Relaxed surfaces of AlTi4N2Hg2 (R3m)

Miller indices refer to the conventional cell with roughly a = 3.0 Å, c = 49.4 Å. A slab's termination, or an adsorbate's site, needn't be the most stable one. Unless it was free, the lattice is the bulk crystal's, which may come from another functional.

A (0 1 -1 11) slab (5 Al, 10 Hg, 10 N and 20 Ti atoms), relaxed in r2SCAN with the first 26 atoms held:
45
Lattice="3.0498 0 0 1.5249 18.8136 0 0 0 28.7876" pbc="T T F"
Hg 1.525 0.313 11.879
Ti 3.05 5.585 11.963
Ti 1.525 10.743 11.979
N 1.525 4.142 12.124
Hg 3.05 16.007 12.06
Ti 3.05 2.756 12.319
Al 1.525 7.939 12.35
Ti 3.05 13.121 12.38
N 3.05 11.28 13.329
Hg 1.525 17.767 14.143
Ti 1.525 4.226 14.228
Ti 3.05 9.383 14.244
Hg 1.525 14.648 14.324
N 3.05 2.783 14.388
Ti 1.525 1.397 14.583
Al 3.05 6.58 14.614
Ti 1.525 11.761 14.644
N 1.525 9.921 15.593
Hg 3.05 16.408 16.408
Ti 3.05 2.866 16.492
Ti 1.525 8.024 16.508
Hg 3.05 13.288 16.588
N 1.525 1.423 16.653
Ti 3.05 0.037 16.847
Al 1.525 5.22 16.879
Ti 3.05 10.401 16.909
Hg 1.525 3.158 7.283
N 1.525 6.839 7.581
Ti 3.05 8.209 7.654
Ti 3.05 5.512 7.832
Al 1.525 10.503 8.096
Hg 3.05 1.646 9.574
Ti 1.525 6.924 9.759
N 3.05 5.472 9.884
Ti 3.05 12.001 9.893
Ti 1.525 4.07 10.069
Al 3.05 9.231 10.205
N 1.525 12.674 11.069
N 3.05 8.558 17.832
Ti 3.05 6.68 18.701
Hg 1.525 11.944 18.883
Ti 1.525 9.031 19.217
N 1.525 7.021 20.068
Ti 3.05 7.715 21.144
Hg 3.05 10.549 21.191

A (0 1 -1 11) slab (5 Al, 10 Hg, 10 N and 20 Ti atoms), relaxed in r2SCAN with the first 17 atoms held:
45
Lattice="3.0498 0 0 1.5249 18.8136 0 0 0 26.5232" pbc="T T F"
Hg 1.525 0.313 11.879
Ti 3.05 5.585 11.963
Ti 1.525 10.743 11.979
N 1.525 4.142 12.124
Hg 3.05 16.007 12.06
Ti 3.05 2.756 12.319
Al 1.525 7.939 12.35
Ti 3.05 13.121 12.38
N 3.05 11.28 13.329
Hg 1.525 17.767 14.143
Ti 1.525 4.226 14.228
Ti 3.05 9.383 14.244
Hg 1.525 14.648 14.324
N 3.05 2.783 14.388
Ti 1.525 1.397 14.583
Al 3.05 6.58 14.614
Ti 1.525 11.761 14.644
Hg 1.525 3.142 7.262
N 1.525 6.805 7.572
Ti 3.05 8.176 7.637
Ti 1.525 13.244 7.698
Ti 3.05 5.479 7.821
Al 1.525 10.449 7.976
N 3.05 13.968 8.75
Hg 1.525 17.363 9.275
Hg 3.05 1.59 9.52
Ti 1.525 6.906 9.752
Ti 3.05 12.058 9.76
N 3.05 5.453 9.872
Ti 1.525 14.49 10.026
Ti 1.525 4.058 10.07
Al 3.05 9.249 10.176
N 1.525 12.663 11.085
N 1.525 9.936 15.583
Ti 3.05 2.832 16.446
Ti 1.525 8.099 16.523
Ti 3.05 0.125 16.709
Hg 3.05 13.43 16.671
N 1.525 1.45 16.753
Al 1.525 5.238 16.754
Ti 3.05 10.497 16.941
Hg 3.05 16.432 16.968
N 3.05 8.554 17.873
Ti 1.525 9.241 18.939
Hg 1.525 12.034 18.953

A (1 0 -1 10) slab (5 Al, 10 Hg, 10 N and 20 Ti atoms), relaxed in r2SCAN with the first 26 atoms held:
45
Lattice="3.0498 0 0 0 18.376 0 0 0 28.7155" pbc="T T F"
Hg 0 3.99 11.659
Ti 1.525 9.261 11.791
Ti 0 14.415 11.987
Hg 1.525 1.303 12.123
Ti 0 6.871 12.092
N 1.525 15.851 12.206
Al 1.525 12.051 12.274
Ti 0 17.229 12.457
N 0 8.67 13.117
Hg 1.525 5.256 13.977
Ti 0 10.527 14.109
Ti 1.525 15.68 14.305
Hg 0 2.568 14.441
Ti 1.525 8.137 14.411
N 0 17.117 14.524
Al 0 13.316 14.592
Ti 1.525 0.119 14.775
N 1.525 9.935 15.435
Hg 0 6.521 16.295
Ti 1.525 11.792 16.427
Ti 0 16.946 16.623
Ti 0 9.402 16.729
N 1.525 0.006 16.842
Hg 1.525 3.834 16.759
Al 1.525 14.582 16.911
Ti 0 1.384 17.093
Hg 1.525 17.026 7.389
Ti 0 11.973 7.573
N 1.525 13.345 7.556
Al 1.525 9.662 7.919
Ti 0 14.662 7.859
Hg 0 0.068 9.73
Ti 0 8.095 9.654
Ti 1.525 13.174 9.728
N 0 14.62 9.913
Al 0 10.849 10.082
Ti 1.525 16.015 10.154
N 1.525 7.37 10.804
N 0 11.201 17.73
Hg 1.525 7.788 18.655
Ti 0 13.038 18.669
Ti 1.525 10.67 19.1
N 1.525 12.648 20.023
Hg 0 9.091 21.034
Ti 0 11.916 21.073

A (1 0 -1 10) slab (5 Al, 10 Hg, 10 N and 20 Ti atoms), relaxed in r2SCAN with the first 17 atoms held:
45
Lattice="3.0498 0 0 0 18.376 0 0 0 26.5931" pbc="T T F"
Hg 1.525 5.256 11.855
Ti 0 10.527 11.987
Ti 1.525 15.68 12.183
Hg 0 2.568 12.319
Ti 1.525 8.137 12.288
N 0 17.117 12.402
Al 0 13.316 12.47
Ti 1.525 0.119 12.653
N 1.525 9.935 13.313
Hg 0 6.521 14.173
Ti 1.525 11.792 14.305
Ti 0 16.946 14.501
Hg 1.525 3.834 14.637
Ti 0 9.402 14.606
N 1.525 0.006 14.72
Al 1.525 14.582 14.788
Ti 0 1.384 14.971
Hg 0 18.294 7.529
Ti 0 8.203 7.609
Ti 1.525 13.266 7.748
N 0 14.639 7.742
Al 0 10.984 7.994
Ti 1.525 15.956 8.041
N 1.525 7.431 8.629
Hg 0 4.016 9.132
Ti 1.525 9.308 9.713
Hg 1.525 1.314 9.884
Ti 0 6.874 9.886
Ti 0 14.444 9.914
N 1.525 15.884 10.096
Al 1.525 12.092 10.244
Ti 0 17.259 10.354
N 0 8.65 11.013
N 0 11.187 15.621
Hg 1.525 7.671 16.615
Ti 0 12.988 16.629
Ti 1.525 18.249 16.774
Ti 1.525 10.583 16.951
Al 0 15.832 16.983
N 0 1.242 17.142
Ti 1.525 2.565 17.163
Hg 0 5.036 17.474
N 1.525 12.482 17.962
Hg 0 9.007 18.969
Ti 0 11.77 19.011

A (0 2 -2 19) slab (9 Al, 18 Hg, 18 N and 36 Ti atoms), relaxed in r2SCAN with the first 33 atoms held:
81
Lattice="3.0498 0 0 1.5249 36.3383 0 0 0 26.6754" pbc="T T F"
Ti 1.525 5.463 11.173
Hg 3.05 0.196 11.417
N 3.05 4.033 11.423
Al 3.05 7.837 11.412
Ti 1.525 2.662 11.704
Hg 1.525 33.433 11.792
Ti 3.05 28.173 12.039
N 1.525 11.232 12.181
Ti 1.525 23.025 12.345
Ti 1.525 30.571 12.291
Hg 3.05 17.758 12.589
N 3.05 21.594 12.595
Al 3.05 25.398 12.584
Ti 1.525 20.223 12.876
Hg 3.05 14.656 12.964
Ti 1.525 9.396 13.212
N 1.525 28.794 13.353
Ti 3.05 4.247 13.517
Ti 3.05 11.794 13.464
N 1.525 2.817 13.767
Al 1.525 6.621 13.756
Hg 3.05 35.319 13.761
Ti 3.05 1.446 14.048
Hg 3.05 32.217 14.136
Ti 1.525 26.957 14.384
N 3.05 10.017 14.525
Ti 3.05 29.355 14.636
Ti 3.05 21.809 14.69
Hg 1.525 16.542 14.934
N 1.525 20.379 14.94
Al 1.525 24.182 14.929
Ti 3.05 19.008 15.221
Hg 1.525 13.44 15.309
Ti 3.05 30.409 7.61
Hg 3.05 20.299 7.802
N 3.05 23.973 7.886
Ti 1.525 25.345 7.865
Al 3.05 27.635 8.062
Ti 1.525 22.665 8.217
N 1.525 31.201 8.616
Ti 1.525 11.65 8.777
Hg 1.525 1.438 8.938
N 1.525 5.182 9.013
Ti 3.05 6.556 8.972
Hg 3.05 34.693 8.982
Al 1.525 8.864 9.173
Ti 3.05 3.868 9.368
Ti 1.525 29.352 9.741
N 3.05 12.427 9.786
Ti 3.05 31.795 9.859
Hg 1.525 15.829 10.104
Ti 3.05 24.208 10.056
Hg 1.525 18.89 10.152
N 1.525 22.765 10.265
Al 1.525 26.573 10.332
Ti 3.05 21.384 10.55
Ti 3.05 10.572 10.897
Ti 1.525 13.009 11.041
N 3.05 30.037 11.027
Ti 3.05 8.243 15.583
N 3.05 27.592 15.687
Ti 1.525 2.995 15.817
Ti 1.525 10.655 15.837
Al 3.05 5.416 15.975
Ti 1.525 0.31 16.246
N 3.05 1.635 16.209
Hg 1.525 31.146 16.554
Ti 3.05 25.818 16.738
Hg 1.525 34.16 16.659
N 1.525 8.799 16.911
Ti 1.525 20.559 16.99
Ti 1.525 28.237 17.006
Al 3.05 22.978 17.147
Ti 1.525 17.874 17.422
N 3.05 19.199 17.383
Hg 3.05 12.388 17.849
Hg 3.05 15.386 17.813
Ti 3.05 9.57 17.913
N 1.525 26.356 18.058
Hg 3.05 29.895 18.919
Ti 3.05 27.107 19.08

A (2 0 -2 17) slab (9 Al, 18 Hg, 18 N and 36 Ti atoms), relaxed in r2SCAN with the first 32 atoms held:
81
Lattice="3.0498 0 0 -1.5249 35.5622 0 0 0 26.8245" pbc="T T F"
Ti 1.525 16.27 11.475
Al 0 13.893 11.608
Hg 1.525 24.226 11.666
N 0 17.689 11.788
Hg 0 21.514 11.954
Ti 1.525 19.048 12.128
Ti 0 29.477 12.142
N 1.525 10.464 12.228
Ti 1.525 27.073 12.287
Ti 1.525 34.607 12.673
Al 0 32.229 12.806
Hg 0 7.001 12.864
N 1.525 0.464 12.986
Hg 1.525 4.289 13.152
Ti 0 1.823 13.326
Ti 1.525 12.252 13.34
N 1.525 28.8 13.426
Ti 0 9.847 13.485
Ti 0 17.382 13.871
Al 1.525 15.004 14.004
Hg 0 25.338 14.062
N 1.525 18.801 14.184
Hg 1.525 22.626 14.35
Ti 0 20.16 14.524
Ti 1.525 30.589 14.538
N 0 11.575 14.624
Ti 0 28.184 14.683
Ti 1.525 0.157 15.069
Al 1.525 33.341 15.202
Hg 1.525 8.113 15.26
N 0 1.575 15.381
Hg 0 5.4 15.548
Ti 0 27.44 7.623
Ti 1.525 32.486 8.092
Hg 1.525 1.956 8.196
Al 0 30.191 8.185
N 0 33.856 8.175
N 1.525 26.597 8.59
Ti 1.525 35.152 8.559
Ti 1.525 10.185 8.811
Hg 0 23.056 8.967
Ti 0 15.257 9.227
Al 1.525 12.947 9.324
N 1.525 16.62 9.324
Hg 1.525 20.317 9.35
Ti 0 17.915 9.74
N 0 9.366 9.786
Ti 0 25.969 9.814
Ti 1.525 28.406 9.792
Hg 1.525 5.945 10.059
Ti 0 33.521 10.33
Al 1.525 31.152 10.504
Hg 0 3.192 10.634
N 1.525 34.948 10.605
Ti 1.525 0.74 10.952
Ti 1.525 8.744 11.021
Ti 0 11.179 10.973
N 0 27.668 11.048
Ti 1.525 2.92 15.761
Ti 0 13.299 15.757
N 0 29.898 15.81
Ti 1.525 10.868 15.915
Ti 1.525 18.534 16.222
Al 0 16.108 16.277
Hg 1.525 26.322 16.572
N 0 19.877 16.681
Ti 1.525 21.196 16.784
Ti 0 31.626 16.936
N 1.525 12.688 17.056
Ti 1.525 29.204 17.096
Hg 0 23.642 17.265
Ti 0 1.293 17.431
Al 0 34.435 17.47
N 1.525 2.632 17.903
Hg 0 9.03 17.947
Ti 0 3.956 18.003
Ti 0 11.857 18.012
N 1.525 31.032 18.232
Hg 1.525 6.396 18.471
Hg 0 27.495 19.01
Ti 0 30.25 19.231
